Relaxed surfaces of KS9 (C2)

Miller indices refer to the conventional cell with roughly a = 6.5 Å, b = 6.6 Å, c = 26.5 Å, beta = 93.0°. A slab's termination, or an adsorbate's site, needn't be the most stable one. Unless it was free, the lattice is the bulk crystal's, which may come from another functional.

A (001) slab (2 K and 18 S atoms), relaxed in r2SCAN+rVV10:
20
Lattice="4.5842 0 0 -0.1655 4.5812 0 0 0 39.228" pbc="T T F"
S 0.022 0.194 7.722
K 2.14 2.504 8.027
S 3.826 0.369 9.62
S 0.303 1.616 10.858
S 1.565 0.474 12.077
S 0.141 4.025 13.327
S 4.248 0.724 14.807
S 0.937 0.49 16.413
S -0.063 3.686 17.681
S 3.377 0.072 18.949
S 4.469 1.204 20.279
S 0.733 4.512 21.547
S 3.963 3.627 22.815
S 3.848 0.31 24.421
S 0.402 4.295 25.901
S 4.001 3 27.151
S 2.815 4.22 28.37
S 4.188 0.745 29.608
K 1.994 2.352 31.201
S 4.225 4.552 31.506

A (20-1) slab (8 K and 72 S atoms), relaxed in r2SCAN+rVV10 with the first 34 atoms held:
80
Lattice="6.599 0 0 -3.2995 26.6937 0 0 0 27.9533" pbc="T T F"
S -2.3 26.028 11.599
S 2.68 24.768 11.814
S 0.783 4.829 12.141
S 4.07 16.716 12.102
S 2.694 20.409 12.185
K 3.396 11.668 12.294
S -0.021 11.834 12.251
S 3.278 14.86 12.519
K 0.097 15.026 12.477
S -0.605 6.285 12.586
S -2.517 21.865 12.63
S 0.771 9.978 12.669
S 5.98 1.926 12.957
S 0.999 0.666 13.172
S 3.047 23.485 13.378
S 4.193 17.928 13.747
S 2.508 19.169 13.808
S 2.508 7.522 14.145
S 4.193 8.763 14.207
S 3.047 3.205 14.575
S 0.999 26.025 14.781
S -0.619 24.764 14.997
S 4.082 4.825 15.324
S 0.771 16.712 15.284
S 3.278 11.831 15.434
S -0.605 20.405 15.367
K 0.097 11.665 15.476
S -0.021 14.856 15.702
K 3.396 15.022 15.66
S 2.694 6.282 15.769
S 0.783 21.862 15.812
S 4.07 9.974 15.852
S 2.68 1.923 16.139
S 4.298 0.662 16.354
S 2.52 7.586 7.752
S 4.232 8.746 7.891
S 3.4 3.356 7.951
S 1.004 26.033 8.588
S -0.61 24.764 8.684
S 0.757 16.633 8.774
S -0.481 20.448 8.903
S 4.147 4.962 9.004
K 0.153 11.646 9.049
S 3.339 11.84 8.992
S 2.559 2.066 9.313
S 2.618 6.286 9.35
S -0.035 14.816 9.32
K 3.369 14.93 9.285
S 4.087 10.002 9.502
S 0.825 21.918 9.516
S 4.025 0.802 10.013
S -0.302 23.474 10.255
S 0.939 17.885 10.393
S -0.741 19.127 10.453
S -0.798 7.526 10.968
S 0.89 8.764 11.03
S -0.257 3.207 11.398
S -0.257 23.483 16.556
S 0.89 17.926 16.924
S -0.798 19.164 16.985
S -0.741 7.563 17.5
S 0.939 8.805 17.56
S -0.302 3.216 17.699
S -2.574 25.888 17.94
S 0.825 4.773 18.438
S 4.087 16.689 18.452
S -0.035 11.875 18.633
S 2.618 20.405 18.603
S 2.559 24.624 18.64
K 3.369 11.76 18.669
K 0.153 15.044 18.904
S -2.452 21.728 18.949
S 3.339 14.851 18.961
S -0.481 6.243 19.051
S 0.757 10.057 19.18
S 5.989 1.926 19.27
S 1.004 0.657 19.366
S 3.4 23.334 20.003
S 4.232 17.945 20.062
S 2.52 19.105 20.201

A (31-2) slab (12 K and 108 S atoms), relaxed in r2SCAN+rVV10 with the first 49 atoms held:
120
Lattice="10.3975 0 0 -3.1498 26.7118 0 0 0 29.4324" pbc="T T F"
K -0.069 15.019 12.149
S 6.056 26.029 12.116
S -0.025 11.821 12.28
S 4.324 19.16 12.321
S -2.735 24.76 12.358
S 5.572 0.631 12.688
S 3.677 23.464 12.728
S -0.065 3.168 12.841
S 9.128 8.721 13.051
S 3.198 14.816 13.148
S 2.464 21.83 13.062
K 3.017 11.62 13.206
S 7.046 1.864 13.435
S 2.315 16.665 13.374
S 0.316 7.459 13.579
S 5.632 9.915 13.588
S -1.414 17.863 13.835
S 5.461 4.751 13.892
S 6.918 6.207 13.948
S 3.649 20.343 13.855
S 1.941 25.955 14.134
K 6.213 14.945 14.168
S 6.258 11.746 14.298
S 0.209 19.086 14.339
S 3.548 24.685 14.377
S 1.457 0.556 14.706
S -0.438 23.39 14.747
S 6.218 3.093 14.859
S 5.012 8.646 15.07
S -1.652 21.755 15.081
K -1.098 11.546 15.225
S -0.918 14.742 15.167
S -1.8 16.591 15.392
S 2.931 1.79 15.454
S 6.598 7.385 15.597
S 1.517 9.841 15.607
S 1.346 4.677 15.911
S 4.869 17.788 15.854
S -0.466 20.268 15.873
S 2.803 6.132 15.967
K 2.098 14.871 16.186
S -2.174 25.881 16.153
S 2.142 11.672 16.317
S 6.491 19.012 16.358
S -0.568 24.611 16.395
S 7.739 0.482 16.725
S 5.844 23.315 16.765
S 2.102 3.019 16.878
S 0.897 8.572 17.088
S 0.552 17.891 7.689
S 2.067 19.115 8.442
S 1.346 23.383 8.355
S 3.542 0.738 8.748
S 0.132 21.812 8.903
S -0.094 16.524 9.043
S 1.226 14.966 9.228
K 1.158 11.974 9.297
S 3.7 10.154 9.398
S 5.001 1.98 9.495
S 4.791 6.288 9.837
S 3.347 4.817 9.881
S 6.789 18.043 9.926
S 1.274 20.388 9.851
S 1.616 24.601 9.993
K 4.165 15.208 10.062
S 0.058 25.944 10.114
S 4.173 11.953 10.281
S -1.955 19.206 10.385
S 9.7 0.707 10.678
S -2.589 23.578 10.684
S 2.932 8.83 10.777
S 4.13 3.208 10.897
S 6.615 21.924 10.978
S 7.304 14.892 11.101
K 7.155 11.842 11.26
S 0.78 1.922 11.438
S 4.464 7.564 11.412
S 6.469 16.73 11.466
S -0.682 9.996 11.563
S 9.602 4.818 11.847
S 2.709 17.926 11.814
S 0.654 6.284 11.933
S 7.783 20.476 11.863
S 4.634 21.683 17.117
K 5.169 11.472 17.341
S 5.417 14.744 17.348
S 9.24 1.711 17.433
S 4.452 16.57 17.439
S 2.489 7.317 17.612
S 7.795 9.791 17.604
S 7.672 4.612 17.92
S 9.124 6.069 17.91
S 5.82 20.188 17.896
S 0.606 17.719 18.019
K 8.492 14.67 18.16
S 4.15 25.817 18.195
S 8.319 11.634 18.339
S 5.764 24.548 18.404
S 2.201 18.946 18.559
S 1.792 23.293 18.743
S 3.944 0.615 18.77
S 8.461 2.956 18.866
S 0.445 21.753 18.971
S 7.232 8.49 19.083
S 1.14 14.591 19.22
K 0.902 11.335 19.296
S 8.848 7.274 19.556
S 3.582 9.787 19.6
S 0.26 16.419 19.576
S 3.407 4.695 19.86
S 0.011 25.825 19.944
S 5.069 1.827 19.997
S 4.962 6.022 20.042
S 1.421 20.233 19.959
K 4.03 14.625 20.237
S 3.924 11.636 20.387
S 1.54 24.521 20.373
S 3.797 3.054 21.044
S 2.968 8.428 21.01
S 4.563 7.267 21.634

A (310) slab (12 K and 108 S atoms), relaxed in r2SCAN+rVV10 with the first 47 atoms held:
120
Lattice="10.3975 0 0 -0.9828 26.8682 0 0 0 28.4357" pbc="T T F"
S 4.108 26.486 11.93
S 6.218 3.533 12.068
S 2.142 12.233 12.22
S 1.457 1.002 12.298
S 5.715 25.267 12.361
S 5.816 20.895 12.497
S 5.365 15.326 12.629
S 4.482 17.187 12.574
S 2.803 6.704 12.707
S 2.931 2.334 12.852
S 1.346 5.257 12.87
S 0.754 18.441 12.851
S 1.729 24.042 12.921
K 5.184 12.175 13.166
S 2.376 19.726 13.165
S 0.897 9.285 13.449
S 0.516 22.476 13.497
K 8.38 15.606 13.617
S 7.799 10.546 13.8
S -0.007 26.716 13.937
S 2.102 3.763 14.075
S 2.483 8.117 14.16
S 8.425 12.463 14.227
S 7.739 1.232 14.305
S 1.6 25.497 14.367
S 1.701 21.125 14.504
S 1.249 15.555 14.636
S 0.367 17.417 14.581
S 9.085 6.934 14.714
S 9.213 2.563 14.859
S 7.628 5.486 14.877
S 7.036 18.67 14.857
S 8.011 24.272 14.928
K 1.069 12.405 15.173
S 8.658 19.955 15.171
S 7.18 9.514 15.456
S 6.798 22.706 15.504
K 4.265 15.836 15.624
S 3.684 10.776 15.807
S 7.258 0.077 15.943
S 8.385 3.993 16.082
S 8.765 8.347 16.166
S 4.31 12.693 16.234
S 3.624 1.462 16.312
S 7.882 25.727 16.374
S 6.649 17.647 16.587
S 4.97 7.164 16.72
S 9.748 10.282 7.782
S 0.631 6.229 8.211
S 9.69 0.634 8.43
S 0.303 11.975 8.409
S -0.65 23.459 8.595
S 0.814 1.961 8.814
S 9.6 4.859 8.772
S 8.968 18.089 8.954
S 0.282 19.246 9.077
K 3.05 10.902 9.181
S 9.41 8.949 9.293
S 0.691 7.706 9.64
S 6.121 10.206 9.584
K 6.562 15.101 9.57
S 8.809 21.95 9.644
S -0.217 24.952 9.941
S 0.081 3.464 10.011
S 8.566 26.222 10.043
S 5.918 12.166 10.169
S 5.624 0.782 10.311
S 9.511 15.125 10.531
S -0.161 20.722 10.452
S 8.725 17.012 10.687
S 5.74 5.05 10.754
S 7.106 2.063 10.935
S 7.231 6.469 10.865
S 4.909 18.213 10.857
S 5.841 23.826 10.895
S 5.156 8.988 10.97
K 9.025 11.874 10.966
S 6.531 19.493 11.193
S 4.651 22.233 11.44
K 2.033 15.344 11.601
S 1.354 10.386 11.803
S 6.543 7.957 12.112
S 7.975 21.347 16.513
S 7.594 15.821 16.684
S 5.118 2.795 16.816
S 3.816 24.357 16.859
S 3.519 5.721 16.971
K 7.32 12.663 17.135
S 2.869 18.71 17.332
S 4.483 20.031 17.33
S 3.121 9.746 17.484
S -0.401 11.109 17.746
S 2.686 22.824 17.651
K 0.218 16.255 17.784
S 3.252 0.263 17.949
S 4.351 4.204 18.097
S 4.732 8.596 18.167
S 3.876 25.874 18.247
S 10.313 1.935 18.308
S -0.203 13.073 18.295
S 3.977 21.544 18.623
S 9.788 6.142 18.743
S 3.617 15.69 18.657
S 0.918 7.495 18.925
S 9.294 19.214 18.927
S -0.091 24.783 18.862
K 2.706 12.728 19.094
S 2.869 17.57 19.057
S 9.204 9.974 19.272
S 0.525 20.476 19.295
S 0.959 3.308 19.43
S 9.057 23.227 19.374
S 9.478 0.589 19.629
K 6.427 16.649 19.678
S 10.019 4.679 20.177
S 0.322 8.967 20.251
S -0.381 26.242 20.282
S -0.255 21.918 20.533
S 9.37 16.242 20.632
S 8.852 18.209 20.69

A (31-3) slab (12 K and 108 S atoms), relaxed in r2SCAN+rVV10 with the first 51 atoms held:
120
Lattice="10.3975 0 0 0.9654 26.8621 0 0 0 30.5795" pbc="T T F"
S 4.324 19.059 12.389
S 6.056 25.924 12.7
S 7.663 24.64 12.847
S 5.461 4.573 12.873
S 3.198 14.666 12.887
S 6.918 6.02 13.038
S 5.632 9.745 12.958
S 3.677 23.32 13.119
S 2.315 16.492 13.251
S 2.464 21.666 13.329
S 1.457 0.329 13.37
S 6.218 2.847 13.713
S 6.258 11.518 13.803
S 8.984 17.652 13.801
K 6.213 14.717 13.914
S 3.649 20.123 14.007
S 2.931 1.502 14.208
S 5.012 8.368 14.34
S 10.607 18.833 14.396
K 9.299 11.249 14.712
S 1.941 25.699 14.708
S 6.598 7.071 14.771
S 1.346 4.347 14.88
S 9.48 14.44 14.894
S 3.548 24.414 14.854
S 2.803 5.794 15.046
S 1.517 9.52 14.965
S 9.96 23.095 15.126
S 8.597 16.266 15.258
S 8.746 21.44 15.336
S 7.739 0.103 15.377
S 2.102 2.621 15.72
S 2.142 11.292 15.81
S 4.869 17.426 15.809
K 2.098 14.491 15.921
S 9.931 19.897 16.015
S 9.213 1.277 16.215
S 0.897 8.143 16.347
S 6.491 18.608 16.403
K 5.184 11.023 16.719
S 8.223 25.473 16.715
S 2.483 6.846 16.778
S 7.628 4.121 16.887
S 5.365 14.214 16.902
S 9.83 24.188 16.861
S 7.799 9.294 16.972
S 9.085 5.569 17.053
S 5.844 22.869 17.133
S 4.482 16.041 17.265
S 4.631 21.214 17.343
S 4.589 26.739 17.384
S 0.695 18.156 7.616
S 2.172 19.309 8.57
S 10.321 16.686 8.787
S 1.404 23.559 8.796
S 1.059 14.994 8.87
S 10.575 21.942 9.151
S 9.85 0.726 9.413
K 3.925 15.638 9.74
S 6.747 18.131 9.927
S 1.282 20.449 10.035
S 0.896 1.897 10.294
S 8.443 19.197 10.445
S 1.576 24.656 10.529
S 7.064 14.852 10.75
S 10.415 25.998 10.661
S 9.644 4.702 10.887
S 10.045 10.042 10.869
K 7.582 11.913 10.855
S 0.7 6.159 11.004
S 7.811 23.573 11.095
S 6.386 16.693 11.348
S 6.644 21.883 11.284
S 5.571 0.557 11.367
K 10.215 15.114 11.716
S 10.396 3.006 11.776
S 2.689 17.886 11.81
S 10.501 11.773 11.884
S 7.836 20.377 12.026
S 9.234 8.619 12.125
S 7.048 1.721 12.206
S 0.345 7.292 12.679
K 3.057 11.577 12.787
S 8.39 2.398 17.729
S 8.305 11.041 17.929
K 8.434 14.126 17.861
S 0.622 17.215 17.904
S 5.812 19.669 18.021
S 5.114 1.078 18.168
S 7.153 7.862 18.28
S 2.241 18.355 18.551
S 8.756 6.622 18.775
S 1.052 13.991 18.838
S 4.16 25.26 18.752
S 3.521 3.928 18.887
S 5.768 23.97 18.862
S 4.961 5.398 18.958
S 3.694 9.237 18.96
K 0.959 10.81 18.962
S 1.812 22.675 19.107
S 10.881 21.105 19.215
S 10.632 15.806 19.354
S 11.247 26.691 19.405
S 4.342 2.214 19.694
S 4.206 11.006 19.88
K 3.908 14.056 19.871
S 1.481 19.52 20.066
S 3.093 7.784 20.279
S 10.407 25.119 20.441
S 9.957 3.882 20.742
S 4.684 6.506 20.675
S 0.999 0.902 20.759
K 7.02 9.981 20.812
S 1.523 23.781 20.816
S 9.838 8.81 20.968
S 1.078 5.138 21.298
S 10.117 2.122 21.807
S 9.908 10.647 21.826
S 9.232 7.307 22.249
S 0.452 6.217 22.944

A (10-1) slab (8 K and 72 S atoms), relaxed in r2SCAN+rVV10 with the first 30 atoms held:
80
Lattice="6.599 0 0 0 26.8794 0 0 0 29.8208" pbc="T T F"
S 4.082 5.139 12.516
S 0.893 18.336 12.559
S 4.298 26.498 12.628
S 2.694 6.638 12.785
S 2.68 25.273 12.991
S 2.68 2.353 13.669
S 2.694 20.988 13.875
S 4.298 1.127 14.032
S 0.893 9.29 14.101
S 4.082 22.487 14.144
S 5.807 8.05 14.187
S 4.07 17.311 14.23
S 3.047 24.184 14.695
K 0.097 15.677 14.803
S 3.278 15.518 14.864
K 3.396 12.322 15.018
S 6.578 12.482 14.956
S 6.347 3.815 15.125
S 0.771 10.688 15.591
S 2.508 19.949 15.634
S 0.783 5.513 15.676
S 4.193 18.71 15.72
S 0.999 26.872 15.788
S 5.994 7.011 15.946
S 5.98 25.646 16.151
S 5.98 2.727 16.83
S 5.994 21.361 17.036
S 0.999 1.501 17.193
S 4.193 9.663 17.261
S 0.783 22.86 17.305
S 5.8 7.37 7.735
S 0.975 8.437 7.802
S 0.149 3.227 8.518
S 0.32 11.729 8.482
K 3.711 11.174 8.579
S 0.864 9.911 9.236
S 0.748 4.969 9.449
S 5.772 6.273 9.491
S 1.043 26.199 9.692
S 5.821 2.073 9.944
S 6.036 24.928 9.864
S 6.129 20.67 10.696
S 0.656 0.947 10.897
S 4.284 8.91 11.036
S 0.765 16.955 11.044
S 2.562 7.722 11.054
S 0.823 22.217 11.121
S 3.37 12.139 11.632
S 6.272 23.856 11.602
K 0.174 12.032 11.73
S 6.533 15.192 11.692
K 3.343 15.271 11.653
S 3.043 3.441 11.968
S 4.136 10.402 12.427
S 5.823 19.589 12.412
S 2.523 8.41 17.408
S 0.836 17.598 17.393
S 6.342 24.558 17.853
S 3.233 12.807 18.129
K 3.473 15.968 18.091
S 2.973 4.143 18.218
K 0.044 12.728 18.168
S 0.07 15.86 18.189
S 4.122 5.782 18.699
S 4.064 11.044 18.777
S 0.985 19.09 18.785
S 5.862 20.277 18.766
S 3.956 0.173 18.924
S 2.83 7.33 19.125
S 2.522 25.927 19.877
S 2.737 3.071 19.957
S 4.342 1.801 20.128
S 2.472 21.726 20.33
S 4.047 23.031 20.372
S 4.164 18.089 20.585
K 0.411 16.826 21.242
S 3.62 16.27 21.339
S 3.449 24.772 21.302
S 4.274 19.562 22.018
S 2.501 20.629 22.086
